Relaxed structures: Pm-3m YPt3(110) on Pmn21 Ag3PS4(100)

6 cells of YPt3(110) on 3 of Ag3PS4(100), with [1-11] along [010]; the film is strained by −2.8% and −3.2% in the plane and +3.3% along its normal. The learned potential PET-MAD placed the film on the substrate, for up to three pairs of terminations. DFT then relaxed up to 6 Å on each side of the interface, with the rest of the substrate held and the rest of the film rigid, and the same atoms of each slab alone.

The strained slab of Pm-3m YPt3(110) alone (72 Pt and 24 Y atoms), relaxed in r2SCAN+rVV10:
96
Lattice="0 6.8547 0 -19.4661 0 0 0 0 24" pbc="T T F"
Y -11.123 0.154 6.855
Y -1.39 0.154 6.855
Y -17.612 2.439 6.855
Y -7.879 2.439 6.855
Y -14.367 4.724 6.855
Y -4.634 4.724 6.855
Pt -15.99 0.155 7.098
Pt -6.257 0.155 7.098
Pt -12.745 2.44 7.098
Pt -3.012 2.44 7.098
Pt -19.234 4.724 7.098
Pt -9.501 4.724 7.098
Pt -13.543 0.132 8.276
Pt -3.81 0.132 8.276
Pt -18.437 0.177 8.276
Pt -8.704 0.177 8.276
Pt -10.299 2.417 8.276
Pt -0.566 2.417 8.276
Pt -15.192 2.462 8.276
Pt -5.459 2.462 8.276
Pt -16.788 4.702 8.276
Pt -11.948 4.747 8.276
Pt -7.054 4.702 8.276
Pt -2.215 4.747 8.276
Pt -11.124 0.154 9.819
Pt -1.391 0.154 9.819
Pt -17.612 2.439 9.819
Pt -7.879 2.439 9.819
Pt -14.368 4.724 9.819
Pt -4.635 4.724 9.819
Y -15.99 0.154 9.881
Y -6.257 0.154 9.881
Y -12.745 2.439 9.881
Y -3.012 2.439 9.881
Y -19.234 4.724 9.881
Y -9.501 4.724 9.881
Pt -18.425 0.158 11.343
Pt -13.555 0.15 11.344
Pt -8.692 0.158 11.343
Pt -3.822 0.15 11.344
Pt -15.18 2.443 11.343
Pt -10.311 2.435 11.344
Pt -5.447 2.443 11.343
Pt -0.578 2.435 11.344
Pt -16.799 4.72 11.344
Pt -11.936 4.728 11.343
Pt -7.066 4.72 11.344
Pt -2.203 4.728 11.343
Pt -15.99 0.154 12.825
Y -11.123 0.153 12.835
Pt -6.257 0.154 12.825
Y -1.39 0.153 12.835
Y -17.612 2.438 12.835
Pt -12.745 2.439 12.825
Y -7.879 2.438 12.835
Pt -3.012 2.439 12.825
Pt -19.234 4.724 12.825
Y -14.367 4.723 12.835
Pt -9.501 4.724 12.825
Y -4.634 4.723 12.835
Pt -18.421 0.149 14.301
Pt -8.688 0.149 14.301
Pt -13.561 0.16 14.303
Pt -3.828 0.16 14.303
Pt -15.177 2.434 14.301
Pt -10.316 2.445 14.303
Pt -5.443 2.434 14.301
Pt -0.583 2.445 14.303
Pt -16.805 4.73 14.303
Pt -11.932 4.719 14.301
Pt -7.072 4.73 14.303
Pt -2.199 4.719 14.301
Pt -11.127 0.156 15.787
Pt -1.394 0.156 15.787
Pt -17.616 2.441 15.787
Pt -7.883 2.441 15.787
Pt -14.371 4.726 15.787
Pt -4.638 4.726 15.787
Y -15.992 0.155 15.861
Y -6.259 0.155 15.861
Y -12.748 2.44 15.861
Y -3.015 2.44 15.861
Y -19.236 4.725 15.861
Y -9.503 4.725 15.861
Pt -13.54 0.126 17.188
Pt -3.807 0.126 17.188
Pt -18.45 0.192 17.185
Pt -8.717 0.192 17.185
Pt -10.296 2.411 17.188
Pt -0.563 2.411 17.188
Pt -15.206 2.477 17.185
Pt -5.473 2.477 17.185
Pt -16.785 4.696 17.188
Pt -7.051 4.696 17.188
Pt -11.961 4.761 17.185
Pt -2.228 4.761 17.185
